Relaxed structures from a DFT study of the etch step (*O)SiF3 + HF(g) → *OH + SiF4(g) (HF breaking the last Si-O back bond; once the site has reacted with 1 HF) on α-quartz SiO2(0001) with 9.7 F per nm²

They can include metastable forms, forms that only their symmetry keeps from distorting, and reference structures, such as a clean host or a free molecule. Many lattices were held, and may come from another functional. Learned potentials proposed many of the starting structures, and made any amorphous part.

A slab (16 F, 16 H, 70 O and 35 Si atoms), relaxed in r2SCAN+rVV10 with the first 56 atoms held:
137
Lattice="12.8783 0 0 -6.4392 11.153 0 0 0 25" pbc="T T F"
O 4.898 0.035 6
H 0.004 0.703 6.009
O 0.299 1.628 6
H 8.283 2.296 6.009
O 8.578 3.221 6
H 3.683 3.89 6.009
O 3.978 4.815 6
H -0.916 5.483 6.009
O -0.621 6.408 6
H 7.363 7.076 6.009
O 7.658 8.001 6
H 2.764 8.669 6.009
O 3.058 9.595 6
H -1.836 10.263 6.009
H 6.634 0.006 6.192
H 2.035 1.599 6.192
H 10.314 3.192 6.192
H 5.714 4.786 6.192
H 1.115 6.379 6.192
H -3.484 7.972 6.192
H 4.794 9.565 6.192
O 7.541 0.274 6.441
O 2.942 1.867 6.441
O -1.658 3.46 6.441
O 6.621 5.053 6.441
O 2.022 6.647 6.441
O -2.578 8.24 6.441
O 5.701 9.833 6.441
Si 4.106 0.968 7.098
Si -0.493 2.562 7.098
Si 7.786 4.155 7.098
Si 3.187 5.748 7.098
Si -1.413 7.341 7.098
Si 6.866 8.935 7.098
Si 2.267 10.528 7.098
O 9.677 0.513 7.697
O 5.077 2.107 7.697
O 0.478 3.7 7.697
O 8.757 5.293 7.697
O 4.157 6.887 7.697
O -0.442 8.48 7.697
O -5.042 10.073 7.697
O -0.869 1.538 8.291
O 7.41 3.131 8.291
O 2.81 4.724 8.291
O -1.789 6.317 8.291
O 6.49 7.911 8.291
O 1.891 9.504 8.291
O -2.709 11.097 8.291
Si 10.744 0.739 8.89
Si 6.144 2.333 8.89
Si 1.545 3.926 8.89
Si -3.054 5.519 8.89
Si 5.225 7.113 8.89
Si 0.625 8.706 8.89
Si -3.974 10.299 8.89
O 6.604 0.921 9.521
O 2.065 2.532 9.526
O 10.34 4.102 9.46
O 5.726 5.706 9.494
O 1.124 7.295 9.486
O -3.475 8.884 9.476
O 4.808 10.475 9.467
O 10.038 1.569 10.083
O 5.447 3.176 10.081
O 0.835 4.766 10.077
O 9.124 6.351 10.088
O 4.507 7.941 10.076
O -0.073 9.546 10.093
O -4.664 11.143 10.084
Si 1.743 1.476 10.713
Si 9.992 3.075 10.657
Si 5.395 4.666 10.688
Si 0.795 6.259 10.684
Si -3.788 7.853 10.681
Si 4.447 9.441 10.653
Si -0.137 11.032 10.723
O 8.522 3.377 11.238
O 2.976 9.726 11.24
O 0.268 1.758 11.31
O 3.927 4.92 11.3
O -0.659 6.534 11.313
O 7.623 8.137 11.294
O 4.86 0.123 11.414
O -1.813 3.26 11.846
O -2.685 8.048 11.839
O 5.514 9.626 11.848
O 7.407 0.087 11.889
O 2.809 1.621 11.925
O 6.479 4.868 11.872
O 1.892 6.448 11.855
Si -0.492 2.588 12.469
Si 7.815 4.178 12.452
Si 3.191 5.736 12.485
Si -1.397 7.347 12.506
Si 6.834 8.934 12.452
Si 2.286 10.521 12.467
Si 4.142 0.991 12.58
O -5.03 10.075 13.023
O 9.723 0.484 13.073
O 5.091 2.202 13.1
O 0.444 3.76 13.064
O 8.782 5.314 13.063
O 4.162 6.867 13.097
O -0.415 8.47 13.133
O 7.489 3.124 13.629
O -0.851 1.577 13.68
O 2.801 4.72 13.68
O -1.764 6.311 13.685
O 6.464 7.949 13.668
O 1.945 9.483 13.651
H -3.88 9.098 13.782
H -5.316 10.561 13.812
O 3.851 0.06 13.876
Si 10.831 0.662 14.224
Si 6.226 2.359 14.241
Si 1.554 3.881 14.224
Si -2.982 5.426 14.226
Si 5.28 7.043 14.242
Si 0.757 8.579 14.233
F -3.432 8.537 14.4
F 2.042 2.433 14.613
F 10.452 3.992 14.578
F 1.326 7.15 14.575
F 5.023 10.423 14.62
F 6.679 0.927 14.726
F 5.877 5.649 14.654
Si -2.933 11.143 15.445
F 10.188 1.263 15.515
F 5.686 3.133 15.482
F 0.938 4.515 15.512
F 9.27 5.991 15.539
F 4.64 7.683 15.517
F 0.239 9.195 15.569
F -4.492 10.942 15.6
F 3.899 1.324 16.162
F -2.189 10.008 16.203

A slab (16 F, 16 H, 70 O and 35 Si atoms), relaxed in r2SCAN+rVV10 with the first 56 atoms held:
137
Lattice="12.8783 0 0 -6.4392 11.153 0 0 0 25" pbc="T T F"
O 4.898 0.035 6
H 0.004 0.703 6.009
O 0.299 1.628 6
H 8.283 2.296 6.009
O 8.578 3.221 6
H 3.683 3.89 6.009
O 3.978 4.815 6
H -0.916 5.483 6.009
O -0.621 6.408 6
H 7.363 7.076 6.009
O 7.658 8.001 6
H 2.764 8.669 6.009
O 3.058 9.595 6
H -1.836 10.263 6.009
H 6.634 0.006 6.192
H 2.035 1.599 6.192
H 10.314 3.192 6.192
H 5.714 4.786 6.192
H 1.115 6.379 6.192
H -3.484 7.972 6.192
H 4.794 9.565 6.192
O 7.541 0.274 6.441
O 2.942 1.867 6.441
O -1.658 3.46 6.441
O 6.621 5.053 6.441
O 2.022 6.647 6.441
O -2.578 8.24 6.441
O 5.701 9.833 6.441
Si 4.106 0.968 7.098
Si -0.493 2.562 7.098
Si 7.786 4.155 7.098
Si 3.187 5.748 7.098
Si -1.413 7.341 7.098
Si 6.866 8.935 7.098
Si 2.267 10.528 7.098
O 9.677 0.513 7.697
O 5.077 2.107 7.697
O 0.478 3.7 7.697
O 8.757 5.293 7.697
O 4.157 6.887 7.697
O -0.442 8.48 7.697
O -5.042 10.073 7.697
O -0.869 1.538 8.291
O 7.41 3.131 8.291
O 2.81 4.724 8.291
O -1.789 6.317 8.291
O 6.49 7.911 8.291
O 1.891 9.504 8.291
O -2.709 11.097 8.291
Si 10.744 0.739 8.89
Si 6.144 2.333 8.89
Si 1.545 3.926 8.89
Si -3.054 5.519 8.89
Si 5.225 7.113 8.89
Si 0.625 8.706 8.89
Si -3.974 10.299 8.89
O 6.682 0.925 9.465
O 2.045 2.517 9.493
O 10.316 4.11 9.496
O 5.725 5.704 9.496
O 1.118 7.296 9.5
O -3.468 8.891 9.493
O 4.799 10.48 9.496
O 10.042 1.575 10.084
O 5.447 3.164 10.087
O 0.837 4.761 10.082
O 9.124 6.366 10.086
O 4.499 7.941 10.071
O -0.079 9.547 10.079
O -4.675 11.136 10.085
Si 1.718 1.479 10.691
Si 9.98 3.068 10.687
Si 5.388 4.66 10.685
Si 0.786 6.253 10.69
Si -3.8 7.862 10.694
Si 4.432 9.433 10.673
Si -0.131 11.052 10.658
O 4.833 0.223 11.201
O 0.24 1.75 11.287
O 8.509 3.327 11.293
O 3.915 4.921 11.286
O -0.682 6.517 11.305
O 7.619 8.171 11.312
O 2.954 9.709 11.255
O 7.366 0.075 11.874
O 2.792 1.669 11.881
O -1.816 3.258 11.875
O 6.465 4.848 11.876
O 1.87 6.429 11.877
O -2.722 8.043 11.887
O 5.484 9.583 11.887
Si 4.102 0.921 12.474
Si -0.497 2.556 12.478
Si 7.77 4.127 12.49
Si 3.18 5.715 12.487
Si -1.412 7.331 12.498
Si 6.826 8.927 12.497
Si 2.244 10.516 12.466
O 9.682 0.485 13.064
O 0.468 3.686 13.103
O 8.75 5.258 13.098
O 4.153 6.845 13.105
O -0.425 8.447 13.115
O -5.116 10.106 13.107
O 5.064 2.029 13.152
H -3.418 10.383 13.348
O -2.669 10.962 13.588
O -0.873 1.531 13.672
O 7.39 3.106 13.676
O 2.813 4.685 13.675
O -1.808 6.32 13.693
O 6.478 7.893 13.686
O 1.9 9.499 13.67
H -5.385 10.487 13.954
Si 10.787 0.647 14.219
Si 1.598 3.813 14.245
Si -3.011 5.422 14.245
Si 5.276 6.995 14.247
Si 0.712 8.593 14.243
Si 6.213 2.187 14.263
F 6.831 0.79 14.646
F 1.292 7.18 14.628
F 4.947 10.401 14.641
F 2.126 2.39 14.661
F 10.436 4.019 14.672
F 5.847 5.587 14.657
F -2.746 8.882 15.392
F 10.148 1.278 15.498
F 0.987 4.467 15.528
F 9.227 6.077 15.514
F 4.653 7.638 15.53
F 5.624 2.817 15.568
F 0.12 9.207 15.555
F -4.487 10.688 15.83
F 4.425 0.043 16.348
Si -3.112 10.093 16.315
F -3.321 9.556 17.765

A slab (16 F, 16 H, 70 O and 35 Si atoms), relaxed in r2SCAN+rVV10 with the first 56 atoms held:
137
Lattice="12.8783 0 0 -6.4392 11.153 0 0 0 25" pbc="T T F"
O 4.898 0.035 6
H 0.004 0.703 6.009
O 0.299 1.628 6
H 8.283 2.296 6.009
O 8.578 3.221 6
H 3.683 3.89 6.009
O 3.978 4.815 6
H -0.916 5.483 6.009
O -0.621 6.408 6
H 7.363 7.076 6.009
O 7.658 8.001 6
H 2.764 8.669 6.009
O 3.058 9.595 6
H -1.836 10.263 6.009
H 6.634 0.006 6.192
H 2.035 1.599 6.192
H 10.314 3.192 6.192
H 5.714 4.786 6.192
H 1.115 6.379 6.192
H -3.484 7.972 6.192
H 4.794 9.565 6.192
O 7.541 0.274 6.441
O 2.942 1.867 6.441
O -1.658 3.46 6.441
O 6.621 5.053 6.441
O 2.022 6.647 6.441
O -2.578 8.24 6.441
O 5.701 9.833 6.441
Si 4.106 0.968 7.098
Si -0.493 2.562 7.098
Si 7.786 4.155 7.098
Si 3.187 5.748 7.098
Si -1.413 7.341 7.098
Si 6.866 8.935 7.098
Si 2.267 10.528 7.098
O 9.677 0.513 7.697
O 5.077 2.107 7.697
O 0.478 3.7 7.697
O 8.757 5.293 7.697
O 4.157 6.887 7.697
O -0.442 8.48 7.697
O -5.042 10.073 7.697
O -0.869 1.538 8.291
O 7.41 3.131 8.291
O 2.81 4.724 8.291
O -1.789 6.317 8.291
O 6.49 7.911 8.291
O 1.891 9.504 8.291
O -2.709 11.097 8.291
Si 10.744 0.739 8.89
Si 6.144 2.333 8.89
Si 1.545 3.926 8.89
Si -3.054 5.519 8.89
Si 5.225 7.113 8.89
Si 0.625 8.706 8.89
Si -3.974 10.299 8.89
O 6.632 0.919 9.492
O 2.051 2.524 9.514
O 10.33 4.111 9.491
O 5.734 5.705 9.489
O 1.123 7.294 9.484
O -3.467 8.892 9.49
O 4.795 10.476 9.487
O 10.048 1.577 10.087
O 5.45 3.173 10.086
O 0.844 4.764 10.083
O 9.123 6.365 10.084
O 4.488 7.935 10.066
O -0.078 9.54 10.086
O -4.675 11.142 10.076
Si 1.718 1.472 10.702
Si 10.003 3.074 10.686
Si 5.399 4.669 10.684
Si 0.798 6.259 10.682
Si -3.804 7.863 10.692
Si 4.428 9.429 10.664
Si -0.141 11.034 10.686
O 2.947 9.715 11.238
O 4.831 0.143 11.305
O 0.245 1.744 11.301
O 8.533 3.346 11.292
O 3.933 4.939 11.294
O -0.67 6.521 11.295
O 7.611 8.161 11.299
O 7.375 0.087 11.878
O 2.791 1.644 11.906
O -1.796 3.265 11.875
O 6.487 4.868 11.866
O 1.887 6.461 11.859
O -2.715 8.04 11.874
O 5.469 9.58 11.879
Si 4.127 0.976 12.499
Si -0.479 2.566 12.49
Si 7.81 4.18 12.472
Si 3.192 5.749 12.483
Si -1.398 7.346 12.48
Si 6.84 8.962 12.475
Si 2.26 10.526 12.455
O 9.695 0.5 13.045
O 5.114 2.15 13.041
O -5.103 10.17 12.995
O 0.498 3.686 13.102
O 8.785 5.313 13.073
O 4.168 6.879 13.097
O -0.408 8.477 13.073
O -0.865 1.543 13.684
O 7.444 3.173 13.685
O 2.806 4.727 13.662
O -1.766 6.344 13.692
O 6.496 7.94 13.683
O 1.917 9.517 13.666
O 3.87 0.006 13.754
H -5.423 10.656 13.766
Si 10.787 0.662 14.216
Si 6.238 2.259 14.185
Si -2.987 5.467 14.237
Si 5.291 7.046 14.24
Si 0.715 8.615 14.219
Si 1.6 3.872 14.272
F 6.782 0.845 14.603
F 5.862 5.631 14.647
F 1.279 7.208 14.634
F 4.934 10.415 14.644
F 2.148 2.456 14.705
F 10.432 4.052 14.664
F -2.839 8.933 15.028
Si -2.976 10.491 15.136
F 10.123 1.296 15.481
F 5.601 2.869 15.497
F 0.895 4.534 15.497
F 9.244 6.129 15.498
F 4.664 7.682 15.523
F 0.081 9.266 15.494
F -4.462 10.823 15.537
H 4.326 3.945 16.16
F -2.066 11.023 16.288
F 3.545 4.41 16.354

A slab (16 F, 16 H, 70 O and 35 Si atoms), relaxed in r2SCAN+rVV10 with the first 56 atoms held:
137
Lattice="12.8783 0 0 -6.4392 11.153 0 0 0 25" pbc="T T F"
O 4.898 0.035 6
H 0.004 0.703 6.009
O 0.299 1.628 6
H 8.283 2.296 6.009
O 8.578 3.221 6
H 3.683 3.89 6.009
O 3.978 4.815 6
H -0.916 5.483 6.009
O -0.621 6.408 6
H 7.363 7.076 6.009
O 7.658 8.001 6
H 2.764 8.669 6.009
O 3.058 9.595 6
H -1.836 10.263 6.009
H 6.634 0.006 6.192
H 2.035 1.599 6.192
H 10.314 3.192 6.192
H 5.714 4.786 6.192
H 1.115 6.379 6.192
H -3.484 7.972 6.192
H 4.794 9.565 6.192
O 7.541 0.274 6.441
O 2.942 1.867 6.441
O -1.658 3.46 6.441
O 6.621 5.053 6.441
O 2.022 6.647 6.441
O -2.578 8.24 6.441
O 5.701 9.833 6.441
Si 4.106 0.968 7.098
Si -0.493 2.562 7.098
Si 7.786 4.155 7.098
Si 3.187 5.748 7.098
Si -1.413 7.341 7.098
Si 6.866 8.935 7.098
Si 2.267 10.528 7.098
O 9.677 0.513 7.697
O 5.077 2.107 7.697
O 0.478 3.7 7.697
O 8.757 5.293 7.697
O 4.157 6.887 7.697
O -0.442 8.48 7.697
O -5.042 10.073 7.697
O -0.869 1.538 8.291
O 7.41 3.131 8.291
O 2.81 4.724 8.291
O -1.789 6.317 8.291
O 6.49 7.911 8.291
O 1.891 9.504 8.291
O -2.709 11.097 8.291
Si 10.744 0.739 8.89
Si 6.144 2.333 8.89
Si 1.545 3.926 8.89
Si -3.054 5.519 8.89
Si 5.225 7.113 8.89
Si 0.625 8.706 8.89
Si -3.974 10.299 8.89
O 6.633 0.919 9.493
O 2.048 2.525 9.518
O 10.326 4.112 9.497
O 5.727 5.703 9.488
O 1.135 7.297 9.485
O -3.464 8.893 9.488
O 4.797 10.475 9.481
O 10.053 1.577 10.09
O 5.443 3.169 10.082
O 0.846 4.767 10.083
O 9.124 6.369 10.083
O 4.49 7.936 10.068
O -0.078 9.538 10.087
O -4.682 11.142 10.074
Si 1.716 1.47 10.703
Si 9.995 3.073 10.691
Si 5.392 4.665 10.682
Si 0.805 6.262 10.682
Si -3.8 7.867 10.693
Si 4.429 9.431 10.66
Si -0.142 11.033 10.686
O 2.948 9.718 11.232
O 4.828 0.136 11.301
O 0.245 1.752 11.308
O 8.522 3.333 11.291
O 3.925 4.93 11.294
O -0.662 6.535 11.288
O 7.616 8.173 11.301
O 7.373 0.081 11.879
O 2.789 1.632 11.908
O -1.805 3.267 11.884
O 6.48 4.862 11.86
O 1.888 6.452 11.87
O -2.71 8.05 11.873
O 5.471 9.59 11.874
Si 4.13 0.968 12.498
Si -0.488 2.567 12.494
Si 7.796 4.166 12.473
Si 3.2 5.749 12.486
Si -1.399 7.342 12.479
Si 6.843 8.978 12.472
Si 2.258 10.521 12.453
O 9.695 0.492 13.047
O 5.106 2.142 13.04
O -5.104 10.187 12.996
O 0.49 3.69 13.116
O 8.774 5.303 13.058
O 4.183 6.878 13.087
O -0.419 8.461 13.11
O -0.872 1.549 13.692
O 7.427 3.168 13.687
O 2.822 4.735 13.684
O -1.787 6.319 13.66
O 6.5 7.963 13.684
O 1.92 9.5 13.654
O -2.568 11.127 13.743
H -5.42 10.662 13.775
Si 10.781 0.66 14.22
Si 6.206 2.281 14.213
Si -3.031 5.505 14.243
Si 5.307 7.049 14.23
Si 0.722 8.611 14.237
Si 1.623 3.843 14.252
F 6.756 0.862 14.621
F 2.199 2.424 14.642
F 5.893 5.642 14.631
F 4.938 10.417 14.649
F 1.299 7.212 14.657
F 10.348 4.114 14.776
Si -2.95 10.604 15.189
F -2.756 9.038 15.257
F 9.149 6.274 15.418
F 10.117 1.292 15.485
F 5.545 2.906 15.485
F 4.664 7.667 15.515
F 0.112 9.312 15.499
F 1.013 4.456 15.551
F -4.453 10.887 15.558
F 4.378 0.105 16.292
H -1.786 7.632 16.341
F -1.178 6.939 16.423

A slab (16 F, 16 H, 70 O and 35 Si atoms), relaxed in r2SCAN+rVV10 with the first 56 atoms held:
137
Lattice="12.8783 0 0 -6.4392 11.153 0 0 0 25" pbc="T T F"
O 4.898 0.035 6
H 0.004 0.703 6.009
O 0.299 1.628 6
H 8.283 2.296 6.009
O 8.578 3.221 6
H 3.683 3.89 6.009
O 3.978 4.815 6
H -0.916 5.483 6.009
O -0.621 6.408 6
H 7.363 7.076 6.009
O 7.658 8.001 6
H 2.764 8.669 6.009
O 3.058 9.595 6
H -1.836 10.263 6.009
H 6.634 0.006 6.192
H 2.035 1.599 6.192
H 10.314 3.192 6.192
H 5.714 4.786 6.192
H 1.115 6.379 6.192
H -3.484 7.972 6.192
H 4.794 9.565 6.192
O 7.541 0.274 6.441
O 2.942 1.867 6.441
O -1.658 3.46 6.441
O 6.621 5.053 6.441
O 2.022 6.647 6.441
O -2.578 8.24 6.441
O 5.701 9.833 6.441
Si 4.106 0.968 7.098
Si -0.493 2.562 7.098
Si 7.786 4.155 7.098
Si 3.187 5.748 7.098
Si -1.413 7.341 7.098
Si 6.866 8.935 7.098
Si 2.267 10.528 7.098
O 9.677 0.513 7.697
O 5.077 2.107 7.697
O 0.478 3.7 7.697
O 8.757 5.293 7.697
O 4.157 6.887 7.697
O -0.442 8.48 7.697
O -5.042 10.073 7.697
O -0.869 1.538 8.291
O 7.41 3.131 8.291
O 2.81 4.724 8.291
O -1.789 6.317 8.291
O 6.49 7.911 8.291
O 1.891 9.504 8.291
O -2.709 11.097 8.291
Si 10.744 0.739 8.89
Si 6.144 2.333 8.89
Si 1.545 3.926 8.89
Si -3.054 5.519 8.89
Si 5.225 7.113 8.89
Si 0.625 8.706 8.89
Si -3.974 10.299 8.89
O 6.635 0.919 9.49
O 2.053 2.526 9.518
O 10.32 4.109 9.494
O 5.728 5.704 9.489
O 1.127 7.295 9.486
O -3.463 8.893 9.488
O 4.795 10.475 9.482
O 10.048 1.575 10.088
O 5.45 3.172 10.084
O 0.845 4.764 10.084
O 9.124 6.367 10.082
O 4.489 7.936 10.067
O -0.077 9.539 10.086
O -4.676 11.143 10.076
Si 1.723 1.471 10.704
Si 9.991 3.071 10.689
Si 5.404 4.667 10.686
Si 0.803 6.26 10.684
Si -3.799 7.865 10.692
Si 4.431 9.431 10.663
Si -0.14 11.035 10.685
O 2.952 9.717 11.243
O 4.828 0.139 11.294
O 0.249 1.75 11.303
O 8.526 3.332 11.306
O 3.938 4.927 11.305
O -0.663 6.519 11.302
O 7.616 8.169 11.297
O 7.376 0.086 11.876
O 2.79 1.64 11.913
O -1.8 3.268 11.872
O 6.495 4.875 11.86
O 1.895 6.454 11.862
O -2.709 8.04 11.872
O 5.478 9.592 11.871
Si 4.141 0.981 12.492
Si -0.488 2.566 12.484
Si 7.805 4.177 12.485
Si 3.209 5.759 12.484
Si -1.394 7.347 12.484
Si 6.851 8.982 12.469
Si 2.263 10.532 12.457
O 9.701 0.505 13.046
O 5.126 2.163 13.003
O -5.092 10.193 12.979
O 0.489 3.699 13.095
O 8.796 5.31 13.066
O 4.187 6.888 13.087
O -0.401 8.478 13.075
O -0.862 1.556 13.69
O 7.425 3.194 13.708
O 2.818 4.75 13.688
O -1.761 6.345 13.695
O 6.507 7.973 13.686
O 1.922 9.523 13.67
O 3.898 0.022 13.758
H -5.38 10.642 13.784
Si 10.791 0.665 14.219
Si 6.197 2.295 14.204
Si 1.588 3.903 14.247
Si -2.985 5.466 14.236
Si 5.31 7.064 14.233
Si 0.724 8.615 14.219
F 6.75 0.879 14.617
F 5.89 5.657 14.637
F 1.294 7.204 14.618
F 4.946 10.419 14.636
F 2.143 2.492 14.731
F 10.447 4.054 14.661
F -2.855 8.912 14.968
Si -2.942 10.469 15.125
F 10.135 1.294 15.488
F 5.496 2.908 15.461
F 0.945 4.548 15.515
F 9.243 6.124 15.495
F 4.66 7.689 15.511
F 0.092 9.246 15.503
F -4.425 10.837 15.521
F -2.015 10.938 16.284
H 2.342 2.076 16.571
F 2.555 1.91 17.455

A slab (16 F, 16 H, 70 O and 35 Si atoms), relaxed in r2SCAN+rVV10 with the first 56 atoms held:
137
Lattice="12.8783 0 0 -6.4392 11.153 0 0 0 25" pbc="T T F"
O 4.898 0.035 6
H 0.004 0.703 6.009
O 0.299 1.628 6
H 8.283 2.296 6.009
O 8.578 3.221 6
H 3.683 3.89 6.009
O 3.978 4.815 6
H -0.916 5.483 6.009
O -0.621 6.408 6
H 7.363 7.076 6.009
O 7.658 8.001 6
H 2.764 8.669 6.009
O 3.058 9.595 6
H -1.836 10.263 6.009
H 6.634 0.006 6.192
H 2.035 1.599 6.192
H 10.314 3.192 6.192
H 5.714 4.786 6.192
H 1.115 6.379 6.192
H -3.484 7.972 6.192
H 4.794 9.565 6.192
O 7.541 0.274 6.441
O 2.942 1.867 6.441
O -1.658 3.46 6.441
O 6.621 5.053 6.441
O 2.022 6.647 6.441
O -2.578 8.24 6.441
O 5.701 9.833 6.441
Si 4.106 0.968 7.098
Si -0.493 2.562 7.098
Si 7.786 4.155 7.098
Si 3.187 5.748 7.098
Si -1.413 7.341 7.098
Si 6.866 8.935 7.098
Si 2.267 10.528 7.098
O 9.677 0.513 7.697
O 5.077 2.107 7.697
O 0.478 3.7 7.697
O 8.757 5.293 7.697
O 4.157 6.887 7.697
O -0.442 8.48 7.697
O -5.042 10.073 7.697
O -0.869 1.538 8.291
O 7.41 3.131 8.291
O 2.81 4.724 8.291
O -1.789 6.317 8.291
O 6.49 7.911 8.291
O 1.891 9.504 8.291
O -2.709 11.097 8.291
Si 10.744 0.739 8.89
Si 6.144 2.333 8.89
Si 1.545 3.926 8.89
Si -3.054 5.519 8.89
Si 5.225 7.113 8.89
Si 0.625 8.706 8.89
Si -3.974 10.299 8.89
O 6.637 0.92 9.491
O 2.049 2.524 9.516
O 10.324 4.111 9.495
O 5.729 5.705 9.492
O 1.125 7.296 9.49
O -3.457 8.893 9.483
O 4.795 10.475 9.482
O 10.049 1.577 10.088
O 5.45 3.172 10.085
O 0.843 4.764 10.083
O 9.121 6.368 10.081
O 4.49 7.936 10.068
O -0.078 9.539 10.085
O -4.677 11.14 10.077
Si 1.721 1.47 10.705
Si 9.997 3.072 10.69
Si 5.401 4.667 10.687
Si 0.796 6.258 10.685
Si -3.8 7.867 10.686
Si 4.427 9.431 10.662
Si -0.142 11.035 10.683
O 2.946 9.712 11.239
O 4.827 0.142 11.29
O 0.249 1.745 11.307
O 8.529 3.338 11.303
O 3.935 4.93 11.302
O -0.67 6.52 11.302
O 7.614 8.184 11.281
O 7.372 0.081 11.877
O 2.794 1.642 11.906
O -1.797 3.265 11.875
O 6.491 4.871 11.865
O 1.886 6.449 11.866
O -2.716 8.04 11.873
O 5.47 9.59 11.875
Si 4.138 0.976 12.493
Si -0.486 2.561 12.492
Si 7.805 4.175 12.484
Si 3.196 5.745 12.486
Si -1.403 7.346 12.485
Si 6.849 8.982 12.461
Si 2.257 10.524 12.455
O 9.694 0.496 13.045
O 5.125 2.154 13.014
O -5.107 10.188 12.997
O 0.489 3.688 13.112
O 8.787 5.311 13.074
O 4.169 6.879 13.099
O -0.411 8.477 13.078
O 3.897 0 13.745
O -0.873 1.545 13.691
O 7.431 3.181 13.7
O 2.817 4.736 13.687
O -1.773 6.349 13.698
O 6.505 7.946 13.657
O 1.918 9.511 13.667
H -5.373 10.601 13.83
Si 10.774 0.672 14.223
Si 6.207 2.282 14.204
Si -2.991 5.464 14.242
Si 5.318 7.042 14.211
Si 0.715 8.612 14.219
Si 1.616 3.844 14.251
F 6.762 0.864 14.611
F 5.878 5.639 14.647
F 1.281 7.2 14.624
F 2.191 2.435 14.66
F 10.445 4.05 14.656
F 4.912 10.426 14.678
F -2.9 8.943 15.019
Si -2.98 10.504 15.13
F 10.102 1.32 15.476
F 5.531 2.894 15.475
F 0.994 4.477 15.539
F 9.243 6.109 15.51
F 4.683 7.69 15.506
F 0.095 9.248 15.507
F -4.454 10.912 15.504
F -2.055 11 16.285
H 6.052 8.58 16.56
F 6.971 8.675 16.618

A slab (12 F, 16 H, 70 O and 34 Si atoms), relaxed in r2SCAN+rVV10 with the first 56 atoms held:
132
Lattice="12.8783 0 0 -6.4392 11.153 0 0 0 25" pbc="T T F"
O 4.898 0.035 6
H 0.004 0.703 6.009
O 0.299 1.628 6
H 8.283 2.296 6.009
O 8.578 3.221 6
H 3.683 3.89 6.009
O 3.978 4.815 6
H -0.916 5.483 6.009
O -0.621 6.408 6
H 7.363 7.076 6.009
O 7.658 8.001 6
H 2.764 8.669 6.009
O 3.058 9.595 6
H -1.836 10.263 6.009
H 6.634 0.006 6.192
H 2.035 1.599 6.192
H 10.314 3.192 6.192
H 5.714 4.786 6.192
H 1.115 6.379 6.192
H -3.484 7.972 6.192
H 4.794 9.565 6.192
O 7.541 0.274 6.441
O 2.942 1.867 6.441
O -1.658 3.46 6.441
O 6.621 5.053 6.441
O 2.022 6.647 6.441
O -2.578 8.24 6.441
O 5.701 9.833 6.441
Si 4.106 0.968 7.098
Si -0.493 2.562 7.098
Si 7.786 4.155 7.098
Si 3.187 5.748 7.098
Si -1.413 7.341 7.098
Si 6.866 8.935 7.098
Si 2.267 10.528 7.098
O 9.677 0.513 7.697
O 5.077 2.107 7.697
O 0.478 3.7 7.697
O 8.757 5.293 7.697
O 4.157 6.887 7.697
O -0.442 8.48 7.697
O -5.042 10.073 7.697
O -0.869 1.538 8.291
O 7.41 3.131 8.291
O 2.81 4.724 8.291
O -1.789 6.317 8.291
O 6.49 7.911 8.291
O 1.891 9.504 8.291
O -2.709 11.097 8.291
Si 10.744 0.739 8.89
Si 6.144 2.333 8.89
Si 1.545 3.926 8.89
Si -3.054 5.519 8.89
Si 5.225 7.113 8.89
Si 0.625 8.706 8.89
Si -3.974 10.299 8.89
O 6.626 0.917 9.495
O 2.037 2.515 9.494
O 10.33 4.111 9.49
O 5.728 5.701 9.484
O 1.129 7.297 9.491
O -3.471 8.889 9.49
O 4.793 10.475 9.483
O 10.055 1.578 10.09
O 5.449 3.169 10.087
O 0.851 4.764 10.088
O 9.126 6.36 10.086
O 4.505 7.94 10.076
O -0.08 9.537 10.086
O -4.672 11.14 10.079
Si 1.715 1.475 10.693
Si 10.009 3.075 10.689
Si 5.4 4.667 10.682
Si 0.806 6.26 10.688
Si -3.813 7.858 10.689
Si 4.451 9.436 10.676
Si -0.139 11.03 10.689
O 4.834 0.126 11.317
O 0.248 1.744 11.306
O 8.539 3.34 11.298
O 3.935 4.933 11.299
O -0.664 6.524 11.298
O 7.604 8.137 11.302
O 2.971 9.708 11.263
O 7.383 0.081 11.872
O 2.815 1.687 11.861
O -1.784 3.276 11.873
O 6.491 4.863 11.86
O 1.892 6.451 11.872
O -2.722 8.045 11.874
O 5.507 9.617 11.873
Si 4.116 0.973 12.489
Si -0.481 2.556 12.496
Si 7.804 4.165 12.476
Si 3.211 5.755 12.489
Si -1.399 7.353 12.474
Si 6.874 8.999 12.476
Si 2.266 10.528 12.465
O -5.153 10.253 12.99
O 9.688 0.511 13.054
O 5.09 2.119 13.09
O 0.513 3.673 13.111
O 8.781 5.3 13.078
O 4.193 6.886 13.088
O -0.416 8.482 13.078
H -4.228 10.218 13.285
O -0.888 1.567 13.703
O 7.428 3.16 13.683
O 2.836 4.74 13.689
O -1.78 6.359 13.691
O 6.522 7.971 13.68
O 1.908 9.523 13.677
O -2.693 11.067 13.68
Si 10.779 0.665 14.229
Si 6.224 2.263 14.226
Si 1.645 3.828 14.242
Si -3 5.481 14.239
Si 5.328 7.061 14.223
Si 0.705 8.621 14.225
H 3.448 0.311 14.507
F 6.78 0.847 14.634
F 2.238 2.416 14.643
F 5.909 5.649 14.621
F 1.268 7.205 14.624
F 10.425 4.084 14.71
F 4.889 10.411 14.664
F 10.113 1.311 15.49
F 5.584 2.881 15.515
F 1.026 4.431 15.546
F 9.227 6.183 15.48
F 4.683 7.667 15.514
F 0.076 9.243 15.516
